Relaxed point defects in Mg2VN3 (Cmc21)

Each is one defect in a periodic cell, named by the atoms that it adds and removes. Nearby atoms may have rearranged, and its site needn't be the most stable one. Unless it was free, the lattice is the bulk crystal's, which may come from another functional.

N in place of one Mg atom (Mg23N37V12, charge +3), loosely relaxed in r2SCAN+rVV10:
72
Lattice="-9.8477 0 0 -4.9239 -8.6858 0 0 0 10.0263" pbc="T T T"
V -9.89 -7.829 0.045
Mg -8.234 -4.787 0.029
Mg -3.25 -1.956 0.028
V -9.831 -1.79 0.061
N -12.735 -8.094 0.316
N -13.132 -7.774 1.581
N -9.787 -7.906 1.835
N -4.877 -5.033 1.83
N -9.865 -2.026 1.827
N -6.41 -7.561 1.9
N -11.277 -4.729 1.926
N -6.362 -1.839 1.989
N -8.378 -4.706 2.125
N -3.424 -1.85 2.125
V -4.918 -6.775 2.303
Mg -11.421 -6.706 2.429
Mg -6.507 -3.857 2.432
Mg -8.211 -6.728 2.529
Mg -3.246 -3.883 2.486
V -9.866 -3.838 2.495
Mg -8.156 -1.046 2.528
V -4.914 -0.982 2.522
Mg -1.638 -0.883 2.505
N -4.875 -6.667 4.115
N -9.923 -3.685 4.336
N -4.96 -0.809 4.352
N -11.338 -6.858 4.494
N -6.351 -3.975 4.521
N -8.388 -6.859 4.624
N -3.419 -3.992 4.593
N -8.359 -1.084 4.564
N -1.444 -1.01 4.592
V -4.899 -4.887 4.939
Mg -8.224 -4.796 4.919
Mg -3.283 -1.941 4.913
Mg -13.141 -7.747 4.982
V -9.886 -7.747 5.009
Mg -6.525 -7.688 5.048
V -9.851 -1.938 5.019
Mg -11.463 -4.877 5.107
Mg -6.54 -1.98 5.052
N -4.961 -5.029 6.774
N -9.967 -7.9 6.855
N -9.846 -2.073 6.876
N -13.398 -7.624 6.993
N -8.411 -4.678 7.049
N -3.478 -1.835 7.016
N -6.484 -7.606 7.177
N -6.412 -1.857 7.19
N -11.315 -4.796 7.312
Mg -8.339 -6.715 7.379
Mg -3.346 -3.863 7.446
Mg -1.659 -0.958 7.426
Mg -8.209 -0.883 7.441
Mg -11.625 -6.85 7.55
V -4.973 -6.724 7.54
Mg -6.559 -3.899 7.5
V -4.912 -0.957 7.504
V -9.833 -3.8 7.558
N -4.961 -6.512 9.336
N -9.726 -3.49 9.407
N -4.814 -0.796 9.378
N -8.638 -6.758 9.514
N -6.427 -3.956 9.611
N -3.476 -3.918 9.552
N -1.438 -1.019 9.59
N -8.22 -0.545 9.749
Mg -6.643 -7.629 9.8
N -11.758 -7.314 9.767
Mg -11.494 -4.751 9.862
Mg -6.434 -1.952 9.921
V -4.926 -4.835 9.989

N in place of one Mg atom (Mg23N37V12, charge -1), loosely relaxed in r2SCAN+rVV10:
72
Lattice="-9.8477 0 0 -4.9239 -8.6858 0 0 0 10.0263" pbc="T T T"
V -9.794 -7.796 0.03
N -11.449 -6.669 0.115
Mg -11.598 -4.601 0.138
N -4.928 -5.003 1.83
N -9.825 -7.938 1.933
N -9.865 -2.138 1.86
N -6.376 -7.668 2.021
N -6.39 -1.858 2.045
N -8.394 -4.76 2.062
N -3.437 -1.848 2.082
N -11.362 -4.702 2.201
Mg -8.223 -0.959 2.343
N -13.296 -7.624 2.398
Mg -11.462 -6.759 2.474
Mg -8.181 -6.781 2.454
V -4.939 -6.747 2.518
Mg -6.565 -3.869 2.464
V -9.838 -3.847 2.543
Mg -3.37 -3.847 2.521
V -4.925 -0.982 2.524
Mg -1.617 -0.97 2.496
N -5.057 -6.533 4.367
N -9.814 -3.692 4.372
N -4.944 -0.834 4.367
N -8.371 -6.866 4.543
N -8.393 -1.105 4.522
N -6.447 -3.929 4.574
N -3.497 -3.949 4.582
N -1.48 -1.068 4.6
Mg -13.24 -7.742 4.746
N -11.333 -6.836 4.659
Mg -11.496 -4.776 4.859
V -9.83 -7.76 4.969
Mg -6.575 -7.745 5.029
Mg -8.228 -4.86 5
V -4.984 -4.822 5.024
V -9.837 -1.946 5.028
Mg -6.585 -1.933 5
Mg -3.309 -1.946 4.981
N -9.814 -7.927 6.793
N -13.386 -7.645 6.907
Mg -11.565 -6.76 6.941
N -4.972 -4.982 6.854
N -9.814 -2.115 6.877
N -11.341 -4.713 6.993
N -6.441 -7.643 7.114
N -8.404 -4.778 7.101
N -3.473 -1.852 7.072
N -6.422 -1.82 7.106
Mg -8.243 -6.785 7.504
V -4.944 -6.75 7.497
V -9.877 -3.874 7.517
Mg -6.59 -3.857 7.507
Mg -3.323 -3.875 7.468
V -4.929 -0.964 7.513
Mg -1.625 -0.983 7.475
Mg -8.245 -0.886 7.575
N -11.252 -7.046 9.008
N -4.924 -6.519 9.3
N -9.92 -3.78 9.366
N -4.915 -0.82 9.375
N -8.381 -6.894 9.629
N -6.436 -3.976 9.588
N -3.501 -3.898 9.552
N -8.398 -1.2 9.617
N -1.475 -1.084 9.556
Mg -6.424 -7.761 9.958
Mg -8.247 -4.834 9.995
V -4.94 -4.85 10.01
V -9.859 -1.996 10.023
Mg -6.546 -1.967 9.987
Mg -3.292 -1.918 10.012

N in place of one Mg atom (Mg23N37V12, charge -3), loosely relaxed in r2SCAN+rVV10:
72
Lattice="-9.8477 0 0 -4.9239 -8.6858 0 0 0 10.0263" pbc="T T T"
Mg -11.548 -4.831 0.085
N -11.543 -6.845 0.265
N -4.943 -5.019 1.833
N -9.803 -7.997 1.909
N -9.893 -2.133 1.859
N -6.382 -7.686 2.066
N -8.393 -4.742 2.057
N -6.409 -1.859 2.067
N -3.425 -1.878 2.081
N -11.346 -4.726 2.237
Mg -11.487 -6.834 2.324
Mg -8.234 -0.968 2.328
Mg -8.219 -6.79 2.361
N -13.351 -7.65 2.491
Mg -6.566 -3.857 2.468
Mg -3.358 -3.868 2.48
V -9.844 -3.842 2.547
V -4.915 -0.974 2.519
Mg -1.639 -0.986 2.51
V -4.966 -6.748 2.569
N -5.088 -6.52 4.419
N -9.802 -3.684 4.381
N -4.927 -0.832 4.379
N -8.379 -6.838 4.487
N -8.401 -1.094 4.519
N -3.502 -3.956 4.556
N -6.446 -3.902 4.581
N -1.483 -1.073 4.614
N -11.329 -6.851 4.658
Mg -13.23 -7.725 4.753
Mg -11.495 -4.8 4.791
V -9.816 -7.752 4.961
Mg -6.62 -7.746 5.006
Mg -8.217 -4.858 4.994
V -4.987 -4.804 5.034
Mg -3.315 -1.956 4.994
V -9.828 -1.944 5.044
Mg -6.582 -1.9 4.999
N -9.761 -7.901 6.793
N -13.391 -7.616 6.888
N -4.968 -4.938 6.866
N -11.333 -4.658 6.918
N -9.792 -2.076 6.894
Mg -11.533 -6.738 7.012
N -6.445 -7.628 7.077
N -8.393 -4.75 7.089
N -3.468 -1.855 7.076
N -6.433 -1.785 7.102
V -4.954 -6.728 7.472
V -9.88 -3.857 7.503
Mg -3.301 -3.862 7.493
Mg -6.59 -3.811 7.515
Mg -1.637 -0.966 7.466
V -4.928 -0.939 7.543
Mg -8.231 -6.749 7.575
Mg -8.223 -0.836 7.617
N -11.204 -6.936 8.977
N -4.962 -6.529 9.279
N -9.941 -3.787 9.358
N -4.884 -0.874 9.383
N -1.469 -1.075 9.544
N -6.408 -3.953 9.593
N -3.451 -3.956 9.58
N -8.397 -1.234 9.635
N -8.308 -6.867 9.666
V -9.876 -7.73 9.912
Mg -6.46 -7.756 9.988
V -4.928 -4.871 10.008
Mg -8.233 -4.833 9.982
V -9.873 -2.01 10.022
Mg -6.521 -1.938 10.017
Mg -3.276 -1.947 10.019

N in place of one Mg atom (Mg23N37V12, charge +2, atomic moments summing to 0.8 μB), loosely relaxed in r2SCAN+rVV10:
72
Lattice="-9.8477 0 0 -4.9239 -8.6858 0 0 0 10.0263" pbc="T T T"
V -9.908 -7.839 0.049
Mg -8.237 -4.787 0.017
Mg -3.25 -1.958 0.016
V -9.808 -1.778 0.046
N -12.763 -8.065 0.302
N -13.156 -7.75 1.603
N -9.797 -7.915 1.846
N -4.877 -5.026 1.822
N -9.856 -2.041 1.828
N -6.407 -7.566 1.913
N -11.278 -4.734 1.933
N -6.35 -1.85 2.036
N -8.377 -4.711 2.115
N -3.417 -1.854 2.118
V -4.903 -6.777 2.297
Mg -11.439 -6.721 2.421
Mg -6.509 -3.869 2.436
Mg -8.216 -6.732 2.518
Mg -3.245 -3.884 2.482
V -9.864 -3.835 2.491
Mg -8.159 -1.022 2.49
V -4.903 -0.984 2.533
Mg -1.625 -0.893 2.484
N -4.858 -6.656 4.132
N -9.917 -3.687 4.338
N -4.944 -0.809 4.365
N -11.334 -6.862 4.493
N -6.352 -3.981 4.523
N -8.362 -1.081 4.542
N -8.386 -6.856 4.617
N -3.414 -3.989 4.589
N -1.44 -1.013 4.578
V -4.895 -4.89 4.94
Mg -8.222 -4.798 4.924
Mg -3.273 -1.942 4.922
Mg -13.139 -7.75 4.984
V -9.881 -7.745 5.011
Mg -6.519 -7.686 5.025
Mg -6.545 -1.975 5.025
V -9.845 -1.934 5.012
Mg -11.459 -4.881 5.099
N -4.958 -5.022 6.777
N -9.963 -7.895 6.858
N -9.84 -2.068 6.873
N -13.398 -7.625 6.996
N -3.474 -1.832 7.025
N -8.404 -4.677 7.051
N -6.484 -7.604 7.151
N -6.416 -1.847 7.156
N -11.313 -4.795 7.288
Mg -8.336 -6.714 7.394
Mg -3.338 -3.862 7.444
Mg -1.653 -0.952 7.442
V -4.977 -6.725 7.533
Mg -6.556 -3.884 7.501
V -4.922 -0.958 7.503
Mg -8.213 -0.876 7.499
Mg -11.629 -6.848 7.576
V -9.833 -3.799 7.557
N -4.992 -6.497 9.326
N -9.736 -3.498 9.394
N -4.838 -0.813 9.375
N -8.642 -6.765 9.522
N -3.471 -3.922 9.543
N -6.43 -3.934 9.612
N -1.442 -1.013 9.597
Mg -6.644 -7.637 9.822
N -11.74 -7.274 9.754
N -8.206 -0.61 9.78
Mg -11.506 -4.806 9.866
V -4.929 -4.824 9.986
Mg -6.467 -1.935 9.97

N in place of one Mg atom (Mg23N37V12, charge -2, atomic moments summing to 0.7 μB), loosely relaxed in r2SCAN+rVV10:
72
Lattice="-9.8477 0 0 -4.9239 -8.6858 0 0 0 10.0263" pbc="T T T"
Mg -11.569 -4.694 0.132
N -11.428 -6.703 0.21
N -4.938 -5.009 1.83
N -9.809 -7.962 1.925
N -9.877 -2.134 1.86
N -6.383 -7.677 2.041
N -6.396 -1.857 2.039
N -8.403 -4.754 2.062
N -3.432 -1.862 2.085
N -11.362 -4.695 2.241
Mg -8.226 -0.963 2.334
N -13.335 -7.639 2.449
Mg -11.486 -6.788 2.36
Mg -8.196 -6.782 2.427
V -4.959 -6.745 2.546
Mg -6.574 -3.862 2.456
Mg -3.375 -3.854 2.512
V -4.923 -0.98 2.519
Mg -1.627 -0.977 2.503
V -9.844 -3.837 2.557
N -5.08 -6.528 4.393
N -9.803 -3.688 4.387
N -4.944 -0.839 4.366
N -8.375 -6.855 4.522
N -8.396 -1.097 4.515
N -11.328 -6.843 4.639
N -3.506 -3.952 4.577
N -6.449 -3.913 4.57
N -1.48 -1.072 4.607
Mg -13.23 -7.728 4.744
Mg -11.498 -4.792 4.819
V -9.831 -7.758 4.955
Mg -6.6 -7.75 5.024
Mg -8.22 -4.861 4.997
V -4.992 -4.814 5.029
V -9.828 -1.944 5.038
Mg -6.59 -1.918 5.006
Mg -3.312 -1.949 4.98
N -9.794 -7.929 6.78
N -13.397 -7.624 6.881
N -4.983 -4.955 6.858
N -9.799 -2.092 6.886
Mg -11.549 -6.753 7.014
N -11.339 -4.686 6.952
N -6.448 -7.638 7.1
N -8.405 -4.767 7.094
N -3.472 -1.859 7.065
N -6.425 -1.809 7.11
Mg -8.249 -6.773 7.533
V -4.952 -6.735 7.478
V -9.882 -3.866 7.509
Mg -3.316 -3.874 7.477
Mg -6.6 -3.837 7.518
V -4.923 -0.956 7.521
Mg -1.632 -0.978 7.47
Mg -8.23 -0.849 7.599
N -11.216 -7.071 8.992
N -4.94 -6.527 9.284
N -9.929 -3.776 9.36
N -4.881 -0.842 9.37
N -8.338 -6.884 9.64
N -6.426 -3.969 9.596
N -3.481 -3.922 9.565
N -8.395 -1.216 9.626
N -1.469 -1.08 9.55
V -9.805 -7.774 10.014
Mg -6.439 -7.759 9.968
V -4.933 -4.866 10.007
Mg -8.248 -4.835 9.991
V -9.861 -2.001 10.023
Mg -6.529 -1.951 9.982
Mg -3.275 -1.933 10.018

N in place of one V atom (Mg24N37V11, charge +2, atomic moments summing to 1.4 μB), loosely relaxed in r2SCAN+rVV10:
72
Lattice="-9.8477 0 0 -4.9239 -8.6858 0 0 0 10.0263" pbc="T T T"
V -9.851 -7.739 0.01
V -4.932 -4.933 0.025
V -9.852 -1.924 0.003
N -9.856 -2.097 1.834
N -9.856 -7.869 1.859
N -4.941 -5.325 1.923
N -8.396 -4.722 2.049
N -13.598 -7.44 2.135
N -6.108 -7.443 2.146
N -11.321 -4.72 2.055
N -6.408 -1.819 2.062
N -3.451 -1.806 2.059
Mg -6.573 -3.868 2.424
Mg -3.297 -3.857 2.409
Mg -11.487 -6.702 2.479
Mg -8.226 -6.703 2.478
N -4.927 -6.703 2.533
V -9.857 -3.837 2.511
Mg -8.263 -0.963 2.46
Mg -1.597 -0.964 2.465
V -4.932 -0.937 2.504
N -4.921 -6.571 4.003
N -4.931 -0.789 4.346
N -9.852 -3.685 4.351
N -6.389 -3.95 4.513
N -3.475 -3.939 4.501
N -8.388 -1.055 4.537
N -1.467 -1.052 4.542
N -11.334 -6.845 4.555
N -8.374 -6.847 4.552
Mg -13.157 -7.73 4.914
Mg -6.545 -7.725 4.905
V -4.925 -4.824 4.917
V -9.853 -7.733 4.996
Mg -11.485 -4.821 4.978
Mg -8.228 -4.826 4.988
V -9.85 -1.938 5.005
Mg -6.561 -1.927 4.967
Mg -3.298 -1.922 4.966
N -9.852 -7.899 6.837
N -4.924 -5.017 6.756
N -9.851 -2.085 6.847
N -13.322 -7.617 7.008
N -6.382 -7.614 7.003
N -11.332 -4.723 7.09
N -8.382 -4.73 7.096
N -6.399 -1.859 7.092
N -3.461 -1.855 7.091
Mg -11.478 -6.754 7.464
Mg -8.225 -6.759 7.469
V -4.929 -6.737 7.461
Mg -6.546 -3.878 7.503
Mg -3.315 -3.872 7.51
V -9.856 -3.832 7.51
Mg -8.222 -0.951 7.485
V -4.932 -0.956 7.516
Mg -1.634 -0.949 7.478
N -4.928 -6.585 9.311
N -9.854 -3.654 9.351
N -4.932 -0.787 9.362
N -11.331 -6.855 9.6
N -8.367 -6.862 9.605
N -8.38 -1.011 9.619
N -1.475 -1.012 9.613
N -6.379 -3.991 9.678
N -3.483 -3.986 9.69
Mg -13.173 -7.684 9.967
Mg -6.526 -7.688 9.974
Mg -11.456 -4.829 9.977
Mg -8.254 -4.832 9.972
Mg -6.557 -1.929 9.983
Mg -3.301 -1.92 9.982

N in place of one V atom (Mg24N37V11, charge -2), loosely relaxed in r2SCAN+rVV10:
72
Lattice="-9.8477 0 0 -4.9239 -8.6858 0 0 0 10.0263" pbc="T T T"
V -9.844 -7.728 0.041
Mg -13.248 -7.671 0.067
Mg -6.445 -7.674 0.077
N -4.928 -4.775 1.694
N -9.849 -2.126 1.825
N -9.843 -7.825 1.894
N -11.327 -4.735 2.066
N -8.371 -4.729 2.062
N -6.417 -1.772 2.064
N -3.436 -1.775 2.062
N -13.539 -7.641 2.205
N -6.157 -7.649 2.221
Mg -6.532 -3.838 2.426
Mg -3.319 -3.841 2.423
Mg -11.588 -6.743 2.473
Mg -8.108 -6.738 2.472
V -9.85 -3.865 2.5
Mg -8.265 -0.985 2.494
Mg -1.589 -0.991 2.497
V -4.925 -0.91 2.504
N -4.924 -7.195 2.73
N -4.92 -6.663 4.022
N -9.849 -3.705 4.353
N -4.923 -0.795 4.36
N -6.401 -3.975 4.525
N -3.445 -3.972 4.527
N -11.318 -6.853 4.556
N -8.378 -6.848 4.555
N -8.378 -1.081 4.589
N -1.472 -1.082 4.589
Mg -13.149 -7.73 4.935
Mg -6.547 -7.73 4.922
V -4.921 -4.922 4.858
V -9.845 -7.729 5.006
Mg -11.482 -4.84 4.964
Mg -8.214 -4.838 4.966
V -9.847 -1.968 5.027
Mg -6.542 -1.96 4.956
Mg -3.306 -1.96 4.962
N -4.922 -5.035 6.774
N -9.844 -7.864 6.862
N -9.847 -2.105 6.874
N -13.291 -7.632 7.019
N -6.403 -7.632 7.01
N -11.318 -4.748 7.067
N -8.379 -4.746 7.068
N -6.391 -1.822 7.052
N -3.456 -1.826 7.06
Mg -6.521 -3.87 7.445
Mg -3.325 -3.873 7.45
Mg -11.5 -6.764 7.519
Mg -8.191 -6.763 7.519
V -4.927 -6.736 7.487
V -9.85 -3.858 7.514
Mg -8.216 -0.938 7.479
V -4.925 -0.939 7.51
Mg -1.631 -0.937 7.478
N -4.927 -6.557 9.316
N -9.85 -3.696 9.361
N -4.925 -0.784 9.365
N -6.443 -3.889 9.504
N -3.404 -3.891 9.511
N -11.353 -6.86 9.65
N -8.389 -1.018 9.592
N -1.458 -1.017 9.592
N -8.336 -6.86 9.652
Mg -11.502 -4.812 9.984
Mg -8.193 -4.809 9.98
V -4.924 -4.744 10.019
V -9.847 -1.937 10.007
Mg -6.562 -1.921 9.979
Mg -3.286 -1.921 9.975

N in place of one V atom (Mg24N37V11, charge +1, atomic moments summing to 0.7 μB), loosely relaxed in r2SCAN+rVV10:
72
Lattice="-9.8477 0 0 -4.9239 -8.6858 0 0 0 10.0263" pbc="T T T"
V -9.853 -7.736 0.008
V -4.932 -4.925 0.049
V -9.852 -1.917 -0.001
N -9.856 -2.094 1.834
N -9.854 -7.866 1.857
N -4.932 -5.295 1.924
N -8.397 -4.725 2.049
N -13.602 -7.48 2.125
N -6.106 -7.485 2.136
N -11.316 -4.724 2.052
N -6.412 -1.816 2.069
N -3.445 -1.804 2.067
Mg -6.559 -3.889 2.412
Mg -3.308 -3.882 2.399
Mg -11.511 -6.71 2.459
Mg -8.198 -6.71 2.459
N -4.928 -6.718 2.53
V -9.857 -3.84 2.505
Mg -8.276 -0.94 2.485
V -4.931 -0.937 2.504
Mg -1.583 -0.94 2.494
N -4.925 -6.571 4.01
N -4.93 -0.79 4.348
N -9.854 -3.692 4.35
N -8.373 -6.851 4.54
N -11.334 -6.849 4.542
N -6.39 -3.946 4.506
N -3.471 -3.939 4.498
N -8.389 -1.059 4.567
N -1.468 -1.058 4.574
Mg -13.172 -7.72 4.895
Mg -6.531 -7.716 4.887
V -4.925 -4.83 4.897
V -9.853 -7.733 4.99
Mg -11.492 -4.823 4.971
Mg -8.22 -4.827 4.975
V -9.851 -1.949 5.017
Mg -6.561 -1.934 4.964
Mg -3.299 -1.931 4.967
N -4.924 -5.016 6.746
N -9.851 -7.894 6.836
N -9.851 -2.092 6.863
N -13.323 -7.612 7.001
N -6.382 -7.609 6.996
N -11.334 -4.726 7.087
N -8.379 -4.73 7.088
N -6.396 -1.856 7.09
N -3.464 -1.854 7.091
Mg -11.484 -6.756 7.467
Mg -8.219 -6.758 7.47
V -4.93 -6.731 7.46
Mg -6.54 -3.878 7.512
Mg -3.321 -3.874 7.521
V -9.857 -3.838 7.512
V -4.932 -0.953 7.517
Mg -8.221 -0.945 7.476
Mg -1.635 -0.943 7.469
N -4.931 -6.573 9.311
N -9.855 -3.656 9.354
N -4.932 -0.787 9.366
N -11.335 -6.855 9.599
N -8.369 -6.86 9.602
N -8.382 -1.005 9.611
N -1.473 -1.005 9.605
N -6.385 -3.981 9.669
N -3.478 -3.977 9.681
Mg -13.184 -7.672 10.001
Mg -6.52 -7.674 10.01
Mg -11.463 -4.825 9.979
Mg -8.247 -4.826 9.976
Mg -6.563 -1.928 9.989
Mg -3.295 -1.921 9.988

N in place of one V atom (Mg24N37V11, charge -1, atomic moments summing to 0.8 μB), loosely relaxed in r2SCAN+rVV10:
72
Lattice="-9.8477 0 0 -4.9239 -8.6858 0 0 0 10.0263" pbc="T T T"
V -9.845 -7.716 0.047
V -4.924 -4.742 0.002
Mg -13.244 -7.671 0.054
Mg -6.45 -7.672 0.06
N -4.927 -4.787 1.704
N -9.848 -2.121 1.834
N -9.846 -7.84 1.892
N -11.322 -4.732 2.061
N -8.378 -4.732 2.058
N -6.408 -1.771 2.061
N -3.442 -1.768 2.058
N -13.551 -7.626 2.201
N -6.145 -7.63 2.212
Mg -6.537 -3.834 2.404
Mg -3.316 -3.832 2.4
Mg -11.584 -6.735 2.481
Mg -8.111 -6.734 2.481
V -9.85 -3.862 2.501
Mg -8.256 -0.984 2.487
Mg -1.594 -0.987 2.491
V -4.925 -0.912 2.515
N -4.923 -7.246 2.751
N -4.921 -6.708 4.042
N -9.848 -3.704 4.353
N -4.923 -0.793 4.362
N -6.394 -3.973 4.508
N -3.453 -3.969 4.506
N -11.319 -6.853 4.559
N -8.376 -6.853 4.558
N -8.379 -1.084 4.579
N -1.469 -1.084 4.583
V -4.921 -4.91 4.836
Mg -13.138 -7.743 4.957
V -9.846 -7.726 5.01
Mg -6.555 -7.742 4.951
Mg -11.485 -4.838 4.962
Mg -8.212 -4.838 4.964
V -9.846 -1.967 5.024
Mg -6.544 -1.96 4.956
Mg -3.303 -1.958 4.961
N -4.921 -5.06 6.726
N -9.846 -7.87 6.861
N -9.846 -2.1 6.871
N -13.297 -7.634 7.035
N -6.397 -7.632 7.032
N -11.318 -4.743 7.065
N -8.38 -4.745 7.065
N -6.388 -1.829 7.056
N -3.461 -1.829 7.06
Mg -6.519 -3.879 7.448
Mg -11.496 -6.761 7.517
Mg -8.197 -6.762 7.516
V -4.925 -6.741 7.507
V -9.85 -3.855 7.507
Mg -3.328 -3.878 7.453
Mg -8.215 -0.946 7.491
V -4.926 -0.94 7.511
Mg -1.631 -0.944 7.489
N -4.926 -6.553 9.323
N -9.85 -3.682 9.349
N -4.926 -0.758 9.363
N -6.439 -3.89 9.51
N -3.409 -3.888 9.516
N -8.343 -6.855 9.649
N -8.388 -1.015 9.604
N -1.457 -1.014 9.603
N -11.348 -6.854 9.651
Mg -11.499 -4.802 9.978
Mg -8.198 -4.802 9.975
V -9.846 -1.934 10.016
Mg -6.558 -1.917 9.973
Mg -3.289 -1.914 9.97

Mg in place of one N atom (Mg25N35V12, charge +1), loosely relaxed in r2SCAN+rVV10:
72
Lattice="-9.8477 0 0 -4.9239 -8.6858 0 0 0 10.0263" pbc="T T T"
V -9.876 -1.993 0.027
Mg -6.537 -1.975 0.032
V -5.015 -6.863 1.519
N -9.729 -7.928 1.807
N -4.89 -5.028 1.899
N -9.907 -2.107 1.878
N -6.507 -7.677 1.956
N -13.283 -7.592 2.002
N -11.398 -4.766 2.115
N -8.43 -4.746 2.1
N -6.395 -1.843 2.119
N -3.446 -1.76 2.066
Mg -11.344 -6.831 2.15
Mg -3.331 -3.714 2.26
Mg -8.201 -6.748 2.528
V -9.904 -3.856 2.518
Mg -6.54 -3.912 2.487
Mg -8.247 -0.923 2.474
V -4.929 -0.937 2.528
Mg -1.635 -0.922 2.538
Mg -3.496 -5.997 3.425
N -11.475 -6.828 4.442
N -9.894 -3.653 4.352
N -4.952 -0.762 4.375
N -3.444 -4.049 4.457
N -8.428 -6.832 4.629
N -6.464 -3.98 4.591
N -8.399 -1.026 4.596
N -1.488 -0.978 4.653
Mg -6.585 -1.959 4.937
Mg -3.311 -1.961 4.935
V -9.941 -7.702 4.981
Mg -6.516 -7.618 5.036
Mg -11.442 -4.803 5.049
Mg -8.279 -4.793 4.979
V -9.866 -1.917 5.028
V -4.96 -4.679 5.175
Mg -13.016 -7.876 5.383
N -9.972 -7.866 6.807
N -4.912 -5.013 6.932
N -9.855 -2.112 6.855
N -6.427 -1.861 7.043
N -3.503 -1.836 7.026
N -11.347 -4.726 7.122
N -8.425 -4.722 7.072
N -6.405 -7.588 7.202
N -13.276 -7.661 7.406
Mg -8.291 -6.743 7.38
Mg -1.654 -0.978 7.391
Mg -6.598 -3.868 7.522
V -4.979 -0.957 7.463
Mg -11.457 -6.693 7.641
V -9.87 -3.844 7.551
Mg -3.302 -3.825 7.57
Mg -8.24 -1.066 7.591
V -4.951 -6.724 7.748
N -4.968 -0.807 9.311
N -9.85 -3.726 9.395
N -8.439 -6.843 9.47
N -1.478 -1.151 9.495
N -4.983 -6.743 9.645
N -6.454 -3.957 9.606
N -3.438 -3.908 9.647
N -8.369 -1.164 9.649
N -11.297 -6.822 9.72
Mg -13.052 -7.85 9.792
Mg -6.737 -7.874 9.802
V -9.819 -7.765 9.996
Mg -8.242 -4.861 10.019
Mg -11.493 -4.796 10.023
V -4.947 -4.794 9.997
Mg -3.319 -1.899 9.964

Mg in place of one N atom (Mg25N35V12, charge +3), loosely relaxed in r2SCAN+rVV10:
72
Lattice="-9.8477 0 0 -4.9239 -8.6858 0 0 0 10.0263" pbc="T T T"
V -9.861 -7.715 0
Mg -11.517 -4.718 0.053
V -9.926 -1.969 0.058
Mg -6.529 -1.935 0.089
V -4.995 -6.73 1.6
N -4.971 -4.896 1.694
N -9.81 -7.904 1.836
N -9.977 -2.083 1.884
N -13.342 -7.59 2.004
N -6.452 -7.596 1.969
N -8.437 -4.689 2.011
N -11.38 -4.696 2.15
N -3.483 -1.83 2.084
N -6.407 -1.885 2.2
Mg -11.447 -6.729 2.273
Mg -8.265 -0.98 2.291
Mg -8.235 -6.686 2.436
Mg -6.592 -3.942 2.472
Mg -3.373 -3.851 2.496
V -9.894 -3.814 2.526
V -4.928 -0.939 2.528
Mg -1.69 -0.9 2.504
Mg -13.5 -7.425 4.066
N -9.851 -3.594 4.361
N -4.94 -0.76 4.374
N -11.444 -6.952 4.492
N -8.386 -6.79 4.55
N -8.38 -0.842 4.511
N -6.412 -4.097 4.594
N -3.496 -3.991 4.6
Mg -6.589 -2.062 4.647
N -1.485 -0.954 4.607
V -9.849 -7.687 4.92
Mg -11.484 -4.863 4.896
Mg -3.302 -1.923 4.942
Mg -6.576 -7.637 5.039
Mg -8.289 -4.793 4.994
V -9.84 -1.831 4.983
V -4.92 -4.843 5.145
Mg -12.078 -8.527 5.918
N -10.019 -7.837 6.781
N -9.856 -2.061 6.805
N -6.518 -1.69 6.878
N -4.897 -5.052 6.976
N -11.332 -4.686 6.994
N -3.532 -1.775 7.023
N -8.415 -4.698 7.075
N -6.383 -7.6 7.184
N -13.26 -7.703 7.425
Mg -8.303 -6.717 7.42
Mg -6.594 -3.758 7.355
Mg -3.269 -3.785 7.426
Mg -1.66 -0.983 7.422
V -9.886 -3.811 7.479
V -4.997 -0.91 7.461
V -4.915 -6.77 7.668
Mg -11.453 -6.563 7.685
Mg -8.341 -1.148 7.779
N -9.901 -3.655 9.331
N -5.011 -0.76 9.305
N -6.437 -3.846 9.44
N -8.449 -6.814 9.508
N -3.453 -3.857 9.5
N -1.499 -1.08 9.526
N -4.973 -6.603 9.647
N -11.316 -6.745 9.731
Mg -13.052 -7.787 9.829
Mg -6.721 -7.796 9.813
N -8.38 -1.116 9.801
Mg -8.249 -4.778 9.914
V -4.954 -4.668 9.877
Mg -3.342 -1.874 9.976

Mg in place of one N atom (Mg25N35V12, charge +5), loosely relaxed in r2SCAN+rVV10:
72
Lattice="-9.8477 0 0 -4.9239 -8.6858 0 0 0 10.0263" pbc="T T T"
V -9.85 -7.681 0.025
Mg -11.474 -4.74 0.007
V -9.846 -1.958 0.084
V -4.929 -6.72 1.553
N -4.931 -4.925 1.8
N -9.856 -7.886 1.852
N -9.858 -2.051 1.911
N -13.369 -7.62 2.08
N -6.339 -7.623 2.085
N -11.324 -4.687 2.119
N -8.377 -4.679 2.108
N -6.338 -1.882 2.106
N -3.532 -1.883 2.052
Mg -8.09 -1.018 2.174
Mg -1.78 -1.027 2.16
Mg -8.209 -6.717 2.439
Mg -11.501 -6.724 2.451
Mg -6.555 -3.856 2.48
Mg -3.3 -3.85 2.461
V -9.852 -3.814 2.543
V -4.924 -0.923 2.527
Mg -4.941 -8.428 3.507
N -9.848 -3.625 4.397
N -8.436 -0.939 4.445
N -4.903 -0.725 4.368
N -8.361 -6.789 4.537
N -1.428 -0.949 4.458
N -11.351 -6.804 4.55
N -6.347 -3.957 4.621
N -3.499 -3.966 4.6
Mg -6.564 -1.901 4.828
Mg -3.28 -1.923 4.867
V -9.848 -7.647 4.97
Mg -11.448 -4.817 4.977
Mg -8.248 -4.811 4.99
V -4.922 -4.824 5.02
V -9.848 -1.92 5.032
Mg -7.119 -8.054 5.459
Mg -12.616 -8.048 5.464
N -9.828 -7.782 6.813
N -4.914 -5.094 6.848
N -9.839 -2.027 6.845
N -6.415 -1.722 6.937
N -3.427 -1.737 6.97
N -11.308 -4.659 7.06
N -8.377 -4.653 7.07
N -6.401 -7.634 7.332
N -13.291 -7.641 7.353
Mg -6.556 -3.758 7.377
Mg -3.276 -3.774 7.396
V -4.925 -0.872 7.424
V -9.847 -3.793 7.515
Mg -11.389 -6.614 7.599
Mg -8.292 -6.606 7.609
V -4.923 -6.735 7.691
Mg -8.22 -1.071 7.676
Mg -1.608 -1.061 7.665
N -4.936 -0.706 9.27
N -9.849 -3.631 9.368
N -3.447 -3.867 9.484
N -6.39 -3.85 9.473
N -11.29 -6.745 9.65
N -8.406 -6.745 9.658
N -4.931 -6.577 9.655
N -8.333 -1.079 9.748
N -1.507 -1.074 9.736
Mg -12.999 -7.765 9.784
Mg -6.702 -7.767 9.796
V -4.924 -4.635 9.948
Mg -8.213 -4.732 10.024
Mg -6.462 -1.887 10.01
Mg -3.385 -1.886 9.961
